Relaxed structures: Bi2Te2S on GaS

In the stack, the two sheets are strained by up to about 3% to share a cell.

The stack (Bi6Ga8S11Te6), relaxed in r2SCAN+rVV10:
31
Lattice="7.2493 0 0 -3.6247 6.2781 0 0 0 29.2303" pbc="T T F"
S 0.002 2.093 7.033
S 3.626 2.093 7.022
S -1.813 5.229 7.027
S 1.809 5.235 7.029
Ga 3.621 0.002 8.078
Ga 1.817 3.141 8.077
Ga 5.436 3.137 8.079
Ga 3.625 6.276 8.078
Ga 3.616 0.006 10.516
Ga 1.824 3.142 10.513
Ga 5.434 3.135 10.515
Ga 3.625 6.272 10.511
S 0.011 2.091 11.549
S 3.628 2.095 11.582
S -1.817 5.224 11.569
S 1.805 5.239 11.562
Te 2.732 0.178 15.134
Te -0.913 2.265 15.147
Te 2.735 4.346 15.138
Bi 0.311 0.168 16.946
Bi 3.933 2.262 16.944
Bi 0.31 4.358 16.947
S 5.146 0.165 18.706
S 1.509 2.262 18.711
S -2.101 4.361 18.705
Bi 2.727 0.171 20.47
Bi -0.898 2.262 20.469
Bi 2.726 4.355 20.471
Te 0.31 0.17 22.272
Te 3.934 2.263 22.274
Te 0.31 4.355 22.272
